Relaxed structures from a DFT study of Si at the coincidence interface of Ir(111) with Ti-terminated TiN(111)

They can include metastable forms and reference structures, such as a clean host or a free molecule. Learned potentials proposed many of the starting structures, and made any amorphous part.

A periodic cell (Ir95N39SiTi52), relaxed in r2SCAN with the first 42 atoms held:
187
Lattice="10.8748 0 0 -5.4374 9.4178 0 5.4374 -3.1393 22.7769" pbc="T T T"
N 8.325 -2.415 18.509
N 11.258 -1.698 18.538
N 14.237 -1.001 18.509
N 6.295 -0.256 18.518
N 9.211 0.513 18.538
N 12.149 1.181 18.538
N 10.056 3.412 18.509
N 2.066 4.091 18.518
N 7.945 5.579 18.518
N -0.002 6.277 18.484
N 4.222 1.892 18.575
N 7.121 2.71 18.575
N 4.963 4.812 18.575
Ti 12.946 -2.128 19.702
Ti 5.066 -1.48 19.694
Ti 7.995 -0.733 19.702
Ti 10.873 -0.001 19.678
Ti 2.955 0.66 19.691
Ti 5.984 1.402 19.691
Ti 8.822 2.229 19.691
Ti 11.678 2.857 19.702
Ti 3.658 3.531 19.691
Ti 6.664 4.481 19.691
Ti 9.62 5.127 19.694
Ti 1.621 5.767 19.694
Ti 4.53 6.526 19.691
Ir 9.544 -0.803 21.832
Ir 12.232 -0.751 21.832
Ir 10.843 1.551 21.832
Ir -0.002 6.277 21.841
Ir 4.015 -0.765 21.875
Ir 6.721 -0.771 21.879
Ir 8.104 1.493 21.891
Ir 2.676 1.65 21.891
Ir 9.526 3.86 21.875
Ir 1.407 3.979 21.879
Ir 8.178 6.206 21.879
Ir 2.766 6.319 21.875
Ir 5.526 6.272 21.891
Ir 5.365 1.597 22.014
Ir 6.806 3.848 22.014
Ir 4.136 3.97 22.014
Ir -0.036 1.56 1.378
Ir 2.691 1.57 1.367
Ir 5.449 1.572 1.367
Ir 8.151 1.557 1.365
Ir -1.415 3.923 1.413
Ir 1.308 3.898 1.401
Ir 4.054 3.903 1.367
Ir 6.771 3.945 1.366
Ir 2.728 6.242 1.406
Ir -2.735 6.326 1.4
Ir -0.011 6.279 1.443
Ir 5.432 6.291 1.369
Ir 1.389 8.614 1.399
Ir 4.085 8.622 1.38
Ir -4.091 8.659 1.38
Ir -1.352 8.67 1.404
Ir 1.336 0.792 3.588
Ir 4.064 0.802 3.599
Ir 6.782 0.787 3.592
Ir 9.491 0.781 3.591
Ir -0.039 3.133 3.602
Ir 2.698 3.137 3.597
Ir 5.414 3.141 3.593
Ir 8.117 3.143 3.599
Ir -1.39 5.503 3.614
Ir 1.345 5.482 3.611
Ir 4.069 5.484 3.6
Ir 6.773 5.502 3.594
Ir 2.716 7.837 3.599
Ir -2.74 7.872 3.597
Ir -0.01 7.86 3.605
Ir 5.424 7.851 3.591
Ir 2.697 0.008 5.815
Ir 5.433 0.013 5.81
Ir 8.145 0.009 5.812
Ir 10.848 0.007 5.821
Ir 1.316 2.346 5.797
Ir 4.054 2.344 5.824
Ir 6.78 2.365 5.807
Ir 9.477 2.361 5.812
Ir -0.037 4.697 5.804
Ir 2.691 4.686 5.817
Ir 5.401 4.708 5.823
Ir 8.11 4.724 5.814
Ir -1.39 7.07 5.787
Ir 1.345 7.058 5.801
Ir 4.053 7.062 5.816
Ir 6.756 7.084 5.814
Ir 4.093 -0.793 7.982
Ir 6.815 -0.792 7.994
Ir 9.501 -0.803 8.049
Ir 12.218 -0.757 8.05
Ir 8.105 1.585 8.047
Ir 10.807 1.581 8.036
Ir 1.306 3.884 8.015
Ir 4.043 3.9 8.036
Ir 6.749 3.939 8.025
Ir 9.435 3.955 8.027
Ir 2.684 6.226 8.019
Ir -0.046 6.265 7.965
Ir 5.399 6.271 8.045
Ir 8.091 6.317 7.997
Ir 2.69 1.565 8.05
Ir 5.419 1.571 8.057
Si 4.149 0.881 10.049
Ir 1.245 5.445 10.197
Ir -1.446 5.655 10.201
Ir 0.083 7.8 10.158
Ir 6.776 0.735 10.327
Ir 1.189 0.848 10.336
Ir 2.67 3.041 10.339
Ir -0.145 3.161 10.299
Ir 8.081 3.222 10.319
Ir 3.97 5.431 10.315
Ir 6.716 5.554 10.314
Ir 2.729 7.777 10.293
Ir 2.845 -1.213 10.366
Ir 9.46 0.757 10.374
Ir 5.41 3.178 10.356
Ir 5.468 7.881 10.358
Ti 4.929 -1.452 12.501
Ti 7.949 -0.67 12.509
Ti 10.889 -0.015 12.517
Ti 2.873 0.731 12.462
Ti 5.845 1.488 12.5
Ti 8.822 2.133 12.492
Ti 0.911 2.885 12.49
Ti 3.828 3.646 12.509
Ti 6.714 4.285 12.512
Ti 9.67 4.933 12.49
Ti 1.801 5.867 12.5
Ti 4.659 6.544 12.479
Ti 7.526 7.163 12.47
N 12.554 -0.515 13.633
N 4.592 0.247 13.607
N 0.489 4.597 13.62
N -1.669 6.703 13.621
N 1.24 7.513 13.615
N 9.613 -1.195 13.651
N 7.523 1 13.679
N 10.499 1.692 13.65
N 2.554 2.409 13.674
N 5.453 3.141 13.709
N 8.386 3.837 13.674
N 3.386 5.32 13.682
N 6.274 6.006 13.678
Ti 3.344 -0.97 14.833
Ti 6.263 -0.233 14.832
Ti 2.114 4.097 14.849
Ti 7.961 5.545 14.843
Ti 0.013 6.273 14.815
Ti 11.294 -1.699 14.864
Ti 9.215 0.497 14.875
Ti 12.153 1.197 14.864
Ti 4.198 1.917 14.852
Ti 7.127 2.666 14.871
Ti 10.064 3.373 14.861
Ti 5.026 4.828 14.867
Ti 2.939 7.017 14.858
N 12.968 -2.183 16.084
N 5.021 -1.455 16.07
N 7.943 -0.713 16.085
N 10.883 -0.004 16.092
N 2.942 0.706 16.091
N 5.862 1.449 16.109
N 8.799 2.183 16.101
N 11.734 2.893 16.088
N 3.773 3.611 16.112
N 6.696 4.347 16.114
N 9.632 5.069 16.077
N 1.679 5.796 16.077
N 4.596 6.52 16.1
Ti 6.689 -1.927 17.326
Ti 9.611 -1.202 17.318
Ti 12.549 -0.502 17.315
Ti 4.614 0.229 17.338
Ti 7.545 0.973 17.329
Ti 10.473 1.695 17.316
Ti 2.514 2.392 17.331
Ti 8.369 3.876 17.343
Ti 0.429 4.588 17.327
Ti 3.335 5.306 17.342
Ti 6.26 6.041 17.334
Ti 9.201 6.751 17.325
Ti 5.437 3.136 17.377

A periodic cell (Ir95N39SiTi52), relaxed in r2SCAN with the first 42 atoms held:
187
Lattice="10.8748 0 0 -5.4374 9.4178 0 5.4374 -3.1393 22.7769" pbc="T T T"
N 8.325 -2.415 18.509
N 11.258 -1.698 18.538
N 14.237 -1.001 18.509
N 6.295 -0.256 18.518
N 9.211 0.513 18.538
N 12.149 1.181 18.538
N 10.056 3.412 18.509
N 2.066 4.091 18.518
N 7.945 5.579 18.518
N -0.002 6.277 18.484
N 4.222 1.892 18.575
N 7.121 2.71 18.575
N 4.963 4.812 18.575
Ti 12.946 -2.128 19.702
Ti 5.066 -1.48 19.694
Ti 7.995 -0.733 19.702
Ti 10.873 -0.001 19.678
Ti 2.955 0.66 19.691
Ti 5.984 1.402 19.691
Ti 8.822 2.229 19.691
Ti 11.678 2.857 19.702
Ti 3.658 3.531 19.691
Ti 6.664 4.481 19.691
Ti 9.62 5.127 19.694
Ti 1.621 5.767 19.694
Ti 4.53 6.526 19.691
Ir 9.544 -0.803 21.832
Ir 12.232 -0.751 21.832
Ir 10.843 1.551 21.832
Ir -0.002 6.277 21.841
Ir 4.015 -0.765 21.875
Ir 6.721 -0.771 21.879
Ir 8.104 1.493 21.891
Ir 2.676 1.65 21.891
Ir 9.526 3.86 21.875
Ir 1.407 3.979 21.879
Ir 8.178 6.206 21.879
Ir 2.766 6.319 21.875
Ir 5.526 6.272 21.891
Ir 5.365 1.597 22.014
Ir 6.806 3.848 22.014
Ir 4.136 3.97 22.014
Ir -0.023 1.559 1.382
Ir 2.698 1.571 1.367
Ir 5.452 1.573 1.366
Ir 8.152 1.557 1.372
Ir -1.409 3.932 1.411
Ir 1.316 3.9 1.399
Ir 4.06 3.904 1.368
Ir 6.774 3.947 1.366
Ir 2.734 6.243 1.407
Ir -2.731 6.327 1.4
Ir -0.005 6.28 1.442
Ir 5.438 6.293 1.369
Ir 1.393 8.613 1.399
Ir 4.091 8.62 1.379
Ir -4.084 8.659 1.378
Ir -1.345 8.671 1.408
Ir 1.339 0.801 3.582
Ir 4.073 0.8 3.602
Ir 6.797 0.792 3.585
Ir 9.503 0.782 3.587
Ir -0.029 3.132 3.599
Ir 2.707 3.138 3.599
Ir 5.426 3.139 3.597
Ir 8.127 3.138 3.602
Ir -1.383 5.492 3.602
Ir 1.351 5.486 3.611
Ir 4.08 5.486 3.598
Ir 6.784 5.501 3.598
Ir 2.722 7.842 3.6
Ir -2.726 7.875 3.598
Ir -0.006 7.865 3.61
Ir 5.436 7.853 3.592
Ir 2.712 0.002 5.829
Ir 5.423 -0.002 5.849
Ir 8.154 0.016 5.802
Ir 10.864 0.011 5.811
Ir 1.342 2.341 5.812
Ir 4.068 2.346 5.827
Ir 6.785 2.361 5.82
Ir 9.497 2.361 5.819
Ir -0.028 4.704 5.792
Ir 2.702 4.69 5.816
Ir 5.416 4.712 5.825
Ir 8.128 4.729 5.81
Ir -1.378 7.082 5.807
Ir 1.358 7.064 5.797
Ir 4.066 7.069 5.817
Ir 6.771 7.082 5.811
Ir 6.861 -0.774 7.988
Ir 9.512 -0.795 8.044
Ir 12.215 -0.756 8.041
Si 4.083 -0.725 7.952
Ir 5.44 1.586 8.032
Ir 8.131 1.59 8.044
Ir 10.842 1.577 8.044
Ir 1.316 3.904 8.009
Ir 4.06 3.902 8.039
Ir 6.763 3.949 8.035
Ir 9.456 3.96 8.012
Ir 2.703 6.241 8.011
Ir -0.018 6.27 7.95
Ir 5.412 6.277 8.046
Ir 8.115 6.336 8
Ir 2.726 1.566 8.055
Ir -0.034 7.895 10.037
Ir 1.264 5.491 10.185
Ir -1.398 5.612 10.181
Ir 4.121 0.803 10.35
Ir 6.816 0.767 10.314
Ir 9.491 0.77 10.348
Ir 2.64 3.138 10.32
Ir -0.106 3.167 10.294
Ir 8.11 3.225 10.301
Ir 4 5.462 10.299
Ir 6.754 5.575 10.32
Ir 2.716 7.786 10.291
Ir -2.686 7.955 10.276
Ir 1.316 0.82 10.361
Ir 5.419 3.167 10.359
Ir 5.432 7.883 10.361
Ti 4.896 -1.41 12.451
Ti 7.939 -0.666 12.499
Ti 10.88 -0.008 12.51
Ti 2.882 0.719 12.503
Ti 5.814 1.479 12.498
Ti 8.807 2.127 12.482
Ti 0.906 2.88 12.498
Ti 3.819 3.645 12.495
Ti 6.698 4.284 12.496
Ti 9.657 4.932 12.489
Ti 1.797 5.859 12.495
Ti 4.646 6.546 12.484
Ti 7.497 7.179 12.468
N 9.606 -1.191 13.648
N 12.536 -0.525 13.646
N 10.49 1.691 13.649
N 0.481 4.597 13.613
N -1.677 6.706 13.6
N 1.22 7.514 13.585
N 4.585 0.241 13.659
N 7.514 0.996 13.675
N 2.552 2.407 13.678
N 5.442 3.136 13.706
N 8.372 3.835 13.666
N 3.382 5.317 13.675
N 6.267 6.003 13.677
Ti 3.339 -0.989 14.844
Ti 6.265 -0.242 14.837
Ti 2.109 4.103 14.85
Ti 7.951 5.538 14.84
Ti 0.007 6.277 14.799
Ti 11.284 -1.702 14.865
Ti 9.206 0.498 14.868
Ti 12.143 1.195 14.874
Ti 4.193 1.919 14.865
Ti 7.118 2.663 14.863
Ti 10.056 3.372 14.855
Ti 5.017 4.822 14.863
Ti 2.932 7.015 14.852
N 12.961 -2.189 16.085
N 5.019 -1.458 16.068
N 7.941 -0.716 16.084
N 10.876 -0.005 16.093
N 2.937 0.704 16.098
N 5.862 1.447 16.11
N 8.794 2.182 16.099
N 11.728 2.894 16.088
N 3.77 3.612 16.113
N 6.692 4.345 16.112
N 9.628 5.069 16.071
N 1.672 5.798 16.073
N 4.589 6.517 16.1
Ti 6.686 -1.929 17.322
Ti 9.607 -1.202 17.316
Ti 12.548 -0.503 17.317
Ti 4.61 0.229 17.339
Ti 7.543 0.973 17.33
Ti 10.47 1.694 17.316
Ti 2.511 2.394 17.333
Ti 8.367 3.875 17.341
Ti 0.427 4.587 17.324
Ti 3.334 5.306 17.341
Ti 6.258 6.041 17.33
Ti 9.2 6.749 17.323
Ti 5.437 3.137 17.378

A periodic cell (Ir95N39SiTi52), relaxed in r2SCAN with the first 42 atoms held:
187
Lattice="10.8748 0 0 -5.4374 9.4178 0 5.4374 -3.1393 22.7769" pbc="T T T"
N 8.325 -2.415 18.509
N 11.258 -1.698 18.538
N 14.237 -1.001 18.509
N 6.295 -0.256 18.518
N 9.211 0.513 18.538
N 12.149 1.181 18.538
N 10.056 3.412 18.509
N 2.066 4.091 18.518
N 7.945 5.579 18.518
N -0.002 6.277 18.484
N 4.222 1.892 18.575
N 7.121 2.71 18.575
N 4.963 4.812 18.575
Ti 12.946 -2.128 19.702
Ti 5.066 -1.48 19.694
Ti 7.995 -0.733 19.702
Ti 10.873 -0.001 19.678
Ti 2.955 0.66 19.691
Ti 5.984 1.402 19.691
Ti 8.822 2.229 19.691
Ti 11.678 2.857 19.702
Ti 3.658 3.531 19.691
Ti 6.664 4.481 19.691
Ti 9.62 5.127 19.694
Ti 1.621 5.767 19.694
Ti 4.53 6.526 19.691
Ir 9.544 -0.803 21.832
Ir 12.232 -0.751 21.832
Ir 10.843 1.551 21.832
Ir -0.002 6.277 21.841
Ir 4.015 -0.765 21.875
Ir 6.721 -0.771 21.879
Ir 8.104 1.493 21.891
Ir 2.676 1.65 21.891
Ir 9.526 3.86 21.875
Ir 1.407 3.979 21.879
Ir 8.178 6.206 21.879
Ir 2.766 6.319 21.875
Ir 5.526 6.272 21.891
Ir 5.365 1.597 22.014
Ir 6.806 3.848 22.014
Ir 4.136 3.97 22.014
Ir -0.025 1.565 1.385
Ir 2.702 1.571 1.367
Ir 5.458 1.571 1.367
Ir 8.158 1.559 1.367
Ir -1.408 3.925 1.406
Ir 1.319 3.9 1.399
Ir 4.064 3.903 1.368
Ir 6.779 3.945 1.367
Ir 2.738 6.241 1.405
Ir -2.725 6.324 1.401
Ir -0.003 6.28 1.446
Ir 5.442 6.29 1.369
Ir 1.395 8.614 1.4
Ir 4.09 8.619 1.385
Ir -4.076 8.655 1.384
Ir -1.341 8.672 1.405
Ir 1.35 0.796 3.589
Ir 4.077 0.8 3.601
Ir 6.796 0.783 3.599
Ir 9.506 0.779 3.591
Ir -0.024 3.127 3.594
Ir 2.709 3.141 3.598
Ir 5.434 3.141 3.592
Ir 8.138 3.137 3.602
Ir -1.371 5.501 3.615
Ir 1.355 5.485 3.614
Ir 4.084 5.486 3.601
Ir 6.794 5.5 3.598
Ir 2.737 7.839 3.594
Ir 5.442 7.849 3.591
Ir -2.726 7.876 3.593
Ir 0.003 7.855 3.613
Ir 2.715 0 5.811
Ir 5.45 0.012 5.811
Ir 8.167 0.004 5.808
Ir 10.87 0.003 5.819
Ir 1.347 2.345 5.81
Ir 4.076 2.349 5.826
Ir 6.798 2.365 5.824
Ir 9.513 2.362 5.812
Ir -0.011 4.715 5.831
Ir 2.715 4.691 5.811
Ir 5.424 4.714 5.825
Ir 8.134 4.724 5.812
Ir -1.359 7.071 5.832
Ir 1.354 7.059 5.831
Ir 4.07 7.067 5.811
Ir 6.785 7.079 5.81
Si -0.012 6.285 7.903
Ir 6.841 -0.76 7.999
Ir 9.522 -0.802 8.041
Ir 12.244 -0.76 8.041
Ir 4.104 -0.748 8.004
Ir 2.73 1.57 8.046
Ir 5.457 1.583 8.038
Ir 8.148 1.591 8.045
Ir 10.845 1.577 8.041
Ir 1.346 3.878 8.001
Ir 4.069 3.903 8.038
Ir 6.773 3.945 8.038
Ir 9.469 3.945 8.004
Ir 2.723 6.241 8
Ir 5.418 6.271 8.044
Ir 8.11 6.315 8.002
Ir 1.272 5.484 10.114
Ir -1.348 5.576 10.13
Ir 0.048 7.8 10.117
Ir 1.327 0.807 10.348
Ir 4.143 0.78 10.318
Ir 6.85 0.772 10.326
Ir 9.509 0.759 10.341
Ir 2.667 3.107 10.328
Ir 5.433 3.145 10.346
Ir -0.086 3.168 10.293
Ir 8.124 3.213 10.316
Ir 4.021 5.445 10.313
Ir 6.772 5.557 10.329
Ir 2.729 7.773 10.289
Ir -2.665 7.913 10.295
Ir 5.459 7.871 10.345
Ti 4.893 -1.402 12.465
Ti 7.923 -0.668 12.496
Ti 10.873 -0.008 12.506
Ti 2.878 0.728 12.487
Ti 5.804 1.474 12.498
Ti 8.796 2.121 12.484
Ti 0.898 2.879 12.497
Ti 3.814 3.64 12.498
Ti 6.689 4.284 12.499
Ti 9.634 4.927 12.466
Ti 1.787 5.864 12.463
Ti 4.637 6.549 12.486
Ti 7.487 7.188 12.496
N 9.598 -1.19 13.645
N 12.534 -0.518 13.647
N 10.484 1.69 13.646
N 0.465 4.597 13.593
N -1.684 6.708 13.594
N 1.219 7.51 13.59
N 4.578 0.247 13.665
N 7.509 0.993 13.678
N 2.545 2.409 13.678
N 5.436 3.135 13.708
N 8.364 3.835 13.666
N 3.367 5.318 13.666
N 6.255 6 13.68
Ti 3.333 -0.982 14.85
Ti 6.262 -0.243 14.839
Ti 10.051 3.373 14.849
Ti 2.099 4.108 14.842
Ti 7.947 5.538 14.842
Ti -0.001 6.273 14.786
Ti 2.922 7.014 14.847
Ti 11.276 -1.701 14.87
Ti 9.201 0.495 14.868
Ti 12.14 1.193 14.869
Ti 4.187 1.921 14.863
Ti 7.111 2.661 14.862
Ti 5.009 4.824 14.862
N 12.958 -2.189 16.085
N 5.015 -1.459 16.068
N 7.938 -0.717 16.084
N 10.873 -0.004 16.093
N 2.933 0.706 16.098
N 5.858 1.447 16.111
N 8.791 2.183 16.098
N 11.724 2.895 16.085
N 3.763 3.614 16.111
N 6.687 4.345 16.111
N 9.625 5.069 16.069
N 1.667 5.797 16.068
N 4.583 6.518 16.099
Ti 6.683 -1.93 17.322
Ti 9.605 -1.201 17.315
Ti 12.546 -0.502 17.316
Ti 4.609 0.23 17.34
Ti 7.541 0.975 17.33
Ti 10.469 1.694 17.315
Ti 2.509 2.394 17.331
Ti 8.365 3.874 17.34
Ti 0.425 4.588 17.323
Ti 3.333 5.305 17.339
Ti 6.257 6.042 17.331
Ti 9.199 6.748 17.323
Ti 5.436 3.137 17.378

A periodic cell (Ir95N39SiTi52), relaxed in r2SCAN with the first 42 atoms held:
187
Lattice="10.8748 0 0 -5.4374 9.4178 0 5.4374 -3.1393 22.7769" pbc="T T T"
N 8.325 -2.415 18.509
N 11.258 -1.698 18.538
N 14.237 -1.001 18.509
N 6.295 -0.256 18.518
N 9.211 0.513 18.538
N 12.149 1.181 18.538
N 10.056 3.412 18.509
N 2.066 4.091 18.518
N 7.945 5.579 18.518
N -0.002 6.277 18.484
N 4.222 1.892 18.575
N 7.121 2.71 18.575
N 4.963 4.812 18.575
Ti 12.946 -2.128 19.702
Ti 5.066 -1.48 19.694
Ti 7.995 -0.733 19.702
Ti 10.873 -0.001 19.678
Ti 2.955 0.66 19.691
Ti 5.984 1.402 19.691
Ti 8.822 2.229 19.691
Ti 11.678 2.857 19.702
Ti 3.658 3.531 19.691
Ti 6.664 4.481 19.691
Ti 9.62 5.127 19.694
Ti 1.621 5.767 19.694
Ti 4.53 6.526 19.691
Ir 9.544 -0.803 21.832
Ir 12.232 -0.751 21.832
Ir 10.843 1.551 21.832
Ir -0.002 6.277 21.841
Ir 4.015 -0.765 21.875
Ir 6.721 -0.771 21.879
Ir 8.104 1.493 21.891
Ir 2.676 1.65 21.891
Ir 9.526 3.86 21.875
Ir 1.407 3.979 21.879
Ir 8.178 6.206 21.879
Ir 2.766 6.319 21.875
Ir 5.526 6.272 21.891
Ir 5.365 1.597 22.014
Ir 6.806 3.848 22.014
Ir 4.136 3.97 22.014
Ir -0.029 1.57 1.379
Ir 2.696 1.579 1.366
Ir 5.455 1.58 1.365
Ir 8.156 1.568 1.366
Ir -1.41 3.934 1.405
Ir 1.315 3.908 1.401
Ir 4.061 3.912 1.368
Ir 6.776 3.955 1.366
Ir -2.729 6.334 1.409
Ir -0.007 6.288 1.442
Ir 2.735 6.252 1.407
Ir 5.437 6.301 1.37
Ir 1.393 8.622 1.399
Ir 4.09 8.631 1.38
Ir -4.086 8.669 1.381
Ir -1.346 8.68 1.403
Ir 1.343 0.814 3.589
Ir 4.075 0.819 3.592
Ir 6.792 0.801 3.594
Ir 9.501 0.796 3.592
Ir -0.028 3.149 3.601
Ir 2.707 3.153 3.599
Ir 5.428 3.156 3.591
Ir 8.131 3.151 3.598
Ir -1.381 5.516 3.609
Ir 1.356 5.498 3.609
Ir 4.076 5.499 3.599
Ir 6.781 5.514 3.6
Ir -2.731 7.889 3.604
Ir 0 7.874 3.609
Ir 2.724 7.854 3.599
Ir 5.431 7.868 3.591
Ir 2.708 0.025 5.795
Ir 5.446 0.033 5.812
Ir 8.163 0.029 5.813
Ir 10.864 0.029 5.821
Ir 1.346 2.369 5.82
Ir 4.071 2.37 5.82
Ir 6.791 2.388 5.818
Ir 9.504 2.385 5.819
Ir -0.03 4.734 5.791
Ir 2.704 4.707 5.817
Ir 5.424 4.736 5.808
Ir 8.128 4.75 5.808
Ir -1.382 7.105 5.798
Ir 1.355 7.081 5.804
Ir 4.061 7.082 5.819
Ir 6.767 7.101 5.813
Ir 6.832 -0.756 8.007
Ir 4.094 -0.718 8.008
Ir 12.234 -0.73 8.031
Ir 2.724 1.601 8.043
Ir 5.46 1.605 8.029
Ir 8.143 1.613 8.045
Ir 10.834 1.605 8.049
Ir 1.316 3.925 8.045
Ir 4.087 3.928 8.031
Ir 6.767 3.976 8.026
Ir 9.46 3.987 8.009
Ir -0.04 6.322 7.963
Ir 2.692 6.252 8.017
Ir 5.402 6.294 8.04
Ir 8.104 6.349 8.008
Ir 9.521 -0.782 8.056
Si 2.617 3.124 10.04
Ir 1.221 5.524 10.189
Ir -1.42 5.626 10.188
Ir 0.045 7.885 10.177
Ir 2.749 -1.415 10.295
Ir 6.862 0.795 10.313
Ir 4.139 0.858 10.335
Ir -0.139 3.19 10.302
Ir 5.486 3.153 10.34
Ir 8.115 3.261 10.322
Ir 6.715 5.589 10.315
Ir 2.772 7.758 10.299
Ir 9.513 0.784 10.357
Ir 1.345 0.905 10.389
Ir 3.88 5.315 10.36
Ir 5.483 7.949 10.351
Ti 4.91 -1.449 12.511
Ti 7.922 -0.68 12.493
Ti 10.87 -0.019 12.523
Ti 2.878 0.667 12.509
Ti 5.809 1.458 12.499
Ti 8.792 2.113 12.485
Ti 0.893 2.861 12.488
Ti 3.82 3.615 12.479
Ti 6.704 4.278 12.497
Ti 9.661 4.92 12.492
Ti 1.803 5.846 12.508
Ti 4.648 6.536 12.459
Ti 7.504 7.159 12.48
N 9.601 -1.203 13.644
N 10.487 1.692 13.648
N 2.556 2.384 13.644
N 0.48 4.581 13.617
N -1.679 6.685 13.621
N 1.229 7.496 13.613
N 12.532 -0.545 13.654
N 4.585 0.222 13.67
N 7.511 0.983 13.681
N 5.433 3.128 13.69
N 8.373 3.825 13.669
N 3.391 5.299 13.671
N 6.261 5.991 13.675
Ti 6.269 -0.247 14.845
Ti 2.111 4.083 14.838
Ti 7.95 5.528 14.844
Ti 0.01 6.256 14.815
Ti 11.281 -1.713 14.866
Ti 3.334 -0.999 14.864
Ti 9.2 0.488 14.871
Ti 12.149 1.192 14.86
Ti 4.187 1.91 14.855
Ti 7.114 2.655 14.863
Ti 10.054 3.361 14.856
Ti 5.014 4.812 14.856
Ti 2.937 7.004 14.851
N 12.957 -2.198 16.089
N 5.019 -1.466 16.076
N 7.944 -0.724 16.086
N 10.875 -0.009 16.09
N 2.934 0.7 16.097
N 5.858 1.444 16.11
N 8.791 2.176 16.099
N 11.73 2.887 16.085
N 3.768 3.605 16.106
N 6.688 4.338 16.112
N 9.627 5.06 16.077
N 1.676 5.786 16.073
N 4.589 6.509 16.098
Ti 6.686 -1.931 17.326
Ti 9.606 -1.205 17.32
Ti 12.545 -0.506 17.318
Ti 4.611 0.225 17.342
Ti 7.543 0.973 17.33
Ti 10.472 1.69 17.314
Ti 2.511 2.389 17.331
Ti 8.366 3.872 17.341
Ti 0.428 4.583 17.325
Ti 3.333 5.302 17.34
Ti 6.258 6.038 17.33
Ti 9.199 6.745 17.328
Ti 5.436 3.133 17.377
